Relaxed crystal structures

MgAl2O4 (Fd-3m), relaxed in r2SCANh:
{"group": "Fd-3m", "origin": 2, "cell": {"a": 8.062}, "sites": [["Mg", "8a", 0.125, 0.125, 0.125], ["Al", "16d", 0.5, 0.5, 0.5], ["O", "32e", 0.2636, 0.2636, 0.2636]]}

NaAlO2 (R-3m), relaxed in r2SCANh:
{"group": "R-3m", "cell": {"a": 2.857, "c": 15.8}, "sites": [["Na", "3a", 0, 0, 0], ["Al", "3b", 0, 0, 0.5], ["O", "6c", 0, 0, 0.2298]]}

LiAlO2 (I41/amd), relaxed in r2SCANh:
{"group": "I4_1/amd", "origin": 1, "cell": {"a": 3.855, "c": 8.275}, "sites": [["Al", "4a", 0, 0, 0], ["Li", "4b", 0, 0, 0.5], ["O", "8e", 0, 0, 0.2264]]}

ScAlO3 (Pnma), relaxed in r2SCANh:
{"group": "Pbnm", "cell": {"a": 4.917, "b": 5.211, "c": 7.193}, "sites": [["Sc", "4c", 0.9783, 0.0697, 0.25], ["Al", "4b", 0, 0.5, 0], ["O", "4c", 0.1207, 0.4553, 0.25], ["O", "8d", 0.6915, 0.3053, 0.0616]]}

Sc3AlO6 (R-3), relaxed in r2SCANh:
{"group": "R-3", "cell": {"a": 8.664, "c": 10.079}, "sites": [["Al", "3a", 0, 0, 0], ["Al", "3b", 0, 0, 0.5], ["Sc", "18f", 0.0423, 0.268, 0.2049], ["O", "18f", 0.0263, 0.202, 0.4011], ["O", "18f", 0.1845, 0.1577, 0.1157]]}

Sc3AlO6 (Ia-3), relaxed in r2SCANh:
{"group": "Ia-3", "cell": {"a": 9.586}, "sites": [["Al", "8b", 0.25, 0.25, 0.25], ["Sc", "24d", 0.4606, 0, 0.25], ["O", "48e", 0.3838, 0.1637, 0.3784]]}

Lu3AlO6 (R-3), relaxed in r2SCANh:
{"group": "R-3", "cell": {"a": 9.051, "c": 10.416}, "sites": [["Al", "3a", 0, 0, 0], ["Al", "3b", 0, 0, 0.5], ["Lu", "18f", 0.0419, 0.268, 0.2033], ["O", "18f", 0.0273, 0.1974, 0.4028], ["O", "18f", 0.1817, 0.1544, 0.111]]}

Mg6Al2O9 (P-31m), relaxed in r2SCANh:
{"group": "P-31m", "cell": {"a": 5.044, "c": 7.065}, "sites": [["Al", "2c", "1/3", "2/3", 0], ["Mg", "6k", 0.6748, 0, 0.3275], ["O", "6k", 0.3674, 0, 0.1562], ["O", "1b", 0, 0, 0.5], ["O", "2d", "1/3", "2/3", 0.5]]}

Sc3AlO6 (R3), relaxed in r2SCANh:
{"group": "R3", "cell": {"a": 5.186, "c": 13.812}, "sites": [["Al", "3a", 0, 0, 0.35], ["Sc", "3a", 0, 0, 0.1393], ["Sc", "3a", 0, 0, 0.6437], ["Sc", "3a", 0, 0, 0.8565], ["O", "9b", 0.2938, 0.0123, 0.2554], ["O", "9b", 0.7053, 0.0335, 0.7496]]}

CdAl2O4 (Fd-3m), relaxed in r2SCANh:
{"group": "Fd-3m", "origin": 2, "cell": {"a": 8.352}, "sites": [["Cd", "8a", 0.125, 0.125, 0.125], ["Al", "16d", 0.5, 0.5, 0.5], ["O", "32e", 0.2702, 0.2702, 0.2702]]}

CaAl2O4 (Fd-3m), relaxed in r2SCANh:
{"group": "Fd-3m", "origin": 2, "cell": {"a": 8.425}, "sites": [["Ca", "8a", 0.125, 0.125, 0.125], ["Al", "16d", 0.5, 0.5, 0.5], ["O", "32e", 0.2705, 0.2705, 0.2705]]}

Mg19Al6O28 (R-3m), relaxed in r2SCANh:
{"group": "R-3m", "cell": {"a": 5.84, "c": 49.732}, "sites": [["Mg", "3a", 0, 0, 0], ["Mg", "6c", 0, 0, 0.3181], ["Mg", "6c", 0, 0, 0.4282], ["Mg", "18h", 0.8298, 0.1702, 0.0927], ["Mg", "6c", 0, 0, 0.1419], ["Mg", "18h", 0.5001, 0.4999, 0.1423], ["Al", "18h", 0.1703, 0.8297, 0.0454], ["O", "6c", 0, 0, 0.3596], ["O", "18h", 0.8495, 0.1505, 0.0272], ["O", "6c", 0, 0, 0.0697], ["O", "18h", 0.4867, 0.5133, 0.069], ["O", "6c", 0, 0, 0.2162], ["O", "18h", 0.166, 0.834, 0.118], ["O", "3b", 0, 0, 0.5], ["O", "9d", 0.5, 0, 0.5]]}

Mg5Al2O8 (R3m), relaxed in r2SCANh:
{"group": "R3m", "cell": {"a": 5.825, "c": 70.896}, "sites": [["Mg", "3a", 0, 0, 0], ["Mg", "3a", 0, 0, 0.6756], ["Mg", "3a", 0, 0, 0.3234], ["Mg", "3a", 0, 0, 0.7212], ["Mg", "3a", 0, 0, 0.0742], ["Mg", "3a", 0, 0, 0.5996], ["Mg", "3a", 0, 0, 0.8999], ["Mg", "3a", 0, 0, 0.7977], ["Mg", "3a", 0, 0, 0.4975], ["Mg", "3a", 0, 0, 0.1987], ["Mg", "9b", 0.1706, 0.8294, 0.9345], ["Mg", "9b", 0.4999, 0.5001, 0.8997], ["Mg", "9b", 0.1632, 0.8368, 0.1297], ["Mg", "9b", 0.8333, 0.1667, 0.1644], ["Mg", "9b", 0.5, 0.5, 0.1987], ["Al", "3a", 0, 0, 0.3978], ["Al", "9b", 0.8305, 0.1695, 0.9676], ["Al", "9b", 0.1656, 0.8344, 0.0325], ["Al", "9b", 0.5042, 0.4958, 0.0964], ["O", "3a", 0, 0, 0.5489], ["O", "3a", 0, 0, 0.2504], ["O", "3a", 0, 0, 0.9505], ["O", "3a", 0, 0, 0.6473], ["O", "3a", 0, 0, 0.3519], ["O", "3a", 0, 0, 0.0471], ["O", "3a", 0, 0, 0.75], ["O", "3a", 0, 0, 0.4465], ["O", "3a", 0, 0, 0.1466], ["O", "3a", 0, 0, 0.848], ["O", "9b", 0.167, 0.833, 0.8823], ["O", "9b", 0.834, 0.166, 0.9165], ["O", "9b", 0.5129, 0.4871, 0.9508], ["O", "9b", 0.151, 0.849, 0.9804], ["O", "9b", 0.846, 0.154, 0.0188], ["O", "9b", 0.4791, 0.5209, 0.0486], ["O", "9b", 0.1875, 0.8125, 0.0828], ["O", "9b", 0.8213, 0.1787, 0.1127], ["O", "9b", 0.4993, 0.5007, 0.147], ["O", "9b", 0.1664, 0.8336, 0.1813]]}

Ca3Al2O6 (R-3c), relaxed in r2SCANh:
{"group": "R-3c", "cell": {"a": 9.087, "c": 10.124}, "sites": [["Ca", "18e", 0.3647, 0, 0.25], ["Al", "6b", 0, 0, 0], ["Al", "6a", 0, 0, 0.25], ["O", "36f", 0.1703, 0.0224, 0.1184]]}

Mg7Al2O10 (P2/m), relaxed in r2SCANh:
{"group": "P2/m", "cell": {"a": 5.888, "b": 5.824, "c": 20.485, "beta": 89.72}, "sites": [["Al", "1a", 0, 0, 0], ["Al", "1d", 0.5, 0, 0], ["Al", "4o", 0.2485, 0.2535, 0.0917], ["Al", "2n", -0.0094, 0.5, 0.1914], ["Mg", "2n", 0.746, 0.5, 0.0509], ["Mg", "2n", 0.5098, 0.5, 0.1908], ["Mg", "2m", -0.0062, 0, 0.1877], ["Mg", "2m", 0.5265, 0, 0.1861], ["Mg", "4o", 0.2539, 0.2474, 0.2929], ["Mg", "4o", 0.7529, 0.2488, 0.295], ["Mg", "2m", 0.0027, 0, 0.3968], ["Mg", "2m", 0.5008, 0, 0.3967], ["Mg", "2n", 0.003, 0.5, 0.3972], ["Mg", "2n", 0.5004, 0.5, 0.3967], ["Mg", "4o", 0.25, 0.2501, 0.5001], ["O", "4o", 0.2482, 0.2192, 0.002], ["O", "2n", 0.0306, 0.5, 0.1018], ["O", "2n", 0.4542, 0.5, 0.0955], ["O", "2m", 0.0389, 0, 0.0922], ["O", "2m", 0.4612, 0, 0.0925], ["O", "4o", 0.2414, 0.2585, 0.1908], ["O", "4o", 0.7667, 0.2639, 0.197], ["O", "2n", 0.0066, 0.5, 0.2896], ["O", "2n", 0.5005, 0.5, 0.295], ["O", "2m", 0.0046, 0, 0.2954], ["O", "2m", 0.5031, 0, 0.2927], ["O", "4o", 0.2512, 0.2504, 0.397], ["O", "4o", 0.7523, 0.2509, 0.3969], ["O", "1c", 0, 0, 0.5], ["O", "1f", 0, 0.5, 0.5], ["O", "1g", 0.5, 0, 0.5], ["O", "1h", 0.5, 0.5, 0.5]]}

Mg7Al2O10 (P-1), relaxed in r2SCANh:
{"group": "P-1", "cell": {"a": 5.87, "b": 10.101, "c": 11.967, "alpha": 81.18, "beta": 90.34, "gamma": 90.39}, "sites": [["Al", "2i", -0.001, 0.1891, 0.8095], ["Al", "2i", 0.2525, 0.2429, 0.9978], ["Al", "2i", 0.253, 0.0484, 0.1935], ["Al", "2i", 0.5147, 0.2978, 0.1954], ["Mg", "2i", 0.7605, 0.0809, 0.0536], ["Mg", "2i", 0.5001, 0.1894, 0.8094], ["Mg", "2i", -0.0006, 0.3978, 0.6014], ["Mg", "2i", 0.5009, 0.3969, 0.6026], ["Mg", "2i", 0.2485, 0.4469, 0.7999], ["Mg", "2i", 0.7479, 0.4386, 0.8106], ["Mg", "2i", 0.2484, 0.8511, 0.4004], ["Mg", "2i", 0.7469, 0.859, 0.3915], ["Mg", "2i", 0.2499, 0.648, 0.5998], ["Mg", "2i", 0.7515, 0.6501, 0.6008], ["Mg", "2i", -0.0085, 0.2984, 0.1957], ["Mg", "2i", -0.0067, 0.1, 0.3932], ["Mg", "2i", 0.5019, 0.0996, 0.3963], ["Mg", "1c", 0, 0.5, 0], ["Mg", "1e", 0.5, 0.5, 0], ["O", "2i", 0.7639, 0.0943, 0.8869], ["O", "2i", 0.2349, 0.1166, 0.9008], ["O", "2i", 0.2392, 0.2913, 0.7044], ["O", "2i", 0.761, 0.2953, 0.7079], ["O", "2i", 0.2525, 0.5, 0.5005], ["O", "2i", 0.4729, 0.1624, 0.1065], ["O", "2i", 0.0453, 0.156, 0.1028], ["O", "2i", 0.0159, 0.3403, 0.9], ["O", "2i", 0.4768, 0.3453, 0.9039], ["O", "2i", 0.0163, 0.9476, 0.2918], ["O", "2i", 0.4746, 0.9549, 0.2965], ["O", "2i", -0.0031, 0.547, 0.7013], ["O", "2i", 0.5052, 0.5528, 0.7061], ["O", "2i", -0.0003, 0.7512, 0.5011], ["O", "2i", 0.5015, 0.75, 0.4974], ["O", "2i", 0.2578, 0.3968, 0.0994], ["O", "2i", 0.737, 0.4019, 0.1084], ["O", "2i", 0.259, 0.2006, 0.2927], ["O", "2i", 0.7344, 0.214, 0.2974], ["O", "2i", 0.2477, 0.0003, 0.503]]}

Mg7Al2O10 (P2/m), relaxed in r2SCANh:
{"group": "P2/m", "cell": {"a": 5.851, "b": 14.472, "c": 8.265, "beta": 90.27}, "sites": [["Al", "2i", 0, 0.189, 0], ["Al", "4o", 0.2503, 0.0973, 0.244], ["Al", "1c", 0, 0, 0.5], ["Al", "1g", 0.5, 0, 0.5], ["Mg", "2m", 0.7552, 0, 0.1348], ["Mg", "2j", 0.5, 0.1884, 0], ["Mg", "2i", 0, 0.3975, 0], ["Mg", "2j", 0.5, 0.3969, 0], ["Mg", "4o", 0.2483, 0.2973, 0.2496], ["Mg", "4o", 0.7472, 0.288, 0.2501], ["Mg", "2n", 0.2496, 0.5, 0.2499], ["Mg", "2n", 0.7504, 0.5, 0.2499], ["Mg", "2k", 0, 0.1935, 0.5], ["Mg", "2l", 0.5, 0.1937, 0.5], ["Mg", "2k", 0, 0.3975, 0.5], ["Mg", "2l", 0.5, 0.3971, 0.5], ["O", "4o", 0.2342, 0.1034, 0.0207], ["O", "4o", 0.2386, 0.2912, -0.0039], ["O", "2n", 0.2507, 0.5, 0.0001], ["O", "2m", 0.4716, 0, 0.2696], ["O", "2m", 0.029, 0, 0.2734], ["O", "4o", 0.015, 0.1942, 0.2388], ["O", "4o", 0.4764, 0.1938, 0.2521], ["O", "4o", 0.0001, 0.3977, 0.2499], ["O", "4o", 0.4996, 0.3967, 0.2481], ["O", "4o", 0.2489, 0.0912, 0.4838], ["O", "4o", 0.2479, 0.2946, 0.503], ["O", "2n", 0.2513, 0.5, 0.4999]]}

Mg7Al2O10 (C2/m), relaxed in r2SCANh:
{"group": "C2/m", "cell": {"a": 5.839, "b": 11.605, "c": 20.629, "beta": 90.39}, "sites": [["Al", "4g", 0, 0.2497, 0], ["Al", "8j", 0.2448, 0.1259, 0.0931], ["Al", "4i", 0.5136, 0, 0.1912], ["Mg", "4i", 0.9847, 0, 0.1905], ["Mg", "4i", 0.7495, 0, 0.0497], ["Mg", "8j", -0.0062, 0.2481, 0.1882], ["Mg", "8j", 0.2447, 0.1261, 0.294], ["Mg", "8j", 0.7458, 0.1255, 0.2952], ["Mg", "4i", -0.0014, 0, 0.3969], ["Mg", "4i", 0.4965, 0, 0.3977], ["Mg", "8j", -0.0025, 0.2497, 0.397], ["Mg", "8j", 0.25, 0.125, 0.5001], ["O", "8j", 0.2548, 0.1406, 0.0062], ["O", "4i", 0.4673, 0, 0.1032], ["O", "4i", 0.041, 0, 0.0963], ["O", "8j", 0.0026, 0.2464, 0.0922], ["O", "8j", 0.2543, 0.1232, 0.19], ["O", "8j", 0.7306, 0.1184, 0.1988], ["O", "4i", 0.4895, 0, 0.2898], ["O", "4i", -0.0007, 0, 0.2954], ["O", "8j", -0.0052, 0.2493, 0.2949], ["O", "8j", 0.2488, 0.1249, 0.3973], ["O", "8j", 0.7462, 0.1243, 0.3972], ["O", "2c", 0, 0, 0.5], ["O", "2d", 0, 0.5, 0.5], ["O", "4h", 0, 0.2497, 0.5]]}

Ga3AlO6 (Cm), relaxed in r2SCANh:
{"group": "Cm", "cell": {"a": 12.09, "b": 2.988, "c": 5.755, "beta": 104.05}, "sites": [["Ga", "2a", 0.0905, 0, 0.7946], ["Ga", "2a", 0.908, 0, 0.2029], ["Al", "2a", 0.656, 0, 0.3121], ["Ga", "2a", 0.3376, 0, 0.6792], ["O", "2a", 0.1595, 0, 0.1139], ["O", "2a", 0.8304, 0, 0.8877], ["O", "2a", 0.1685, 0, 0.5523], ["O", "2a", 0.82, 0, 0.427], ["O", "2a", 0.4977, 0, 0.2544], ["O", "2a", 0.5006, 0, 0.7394]]}
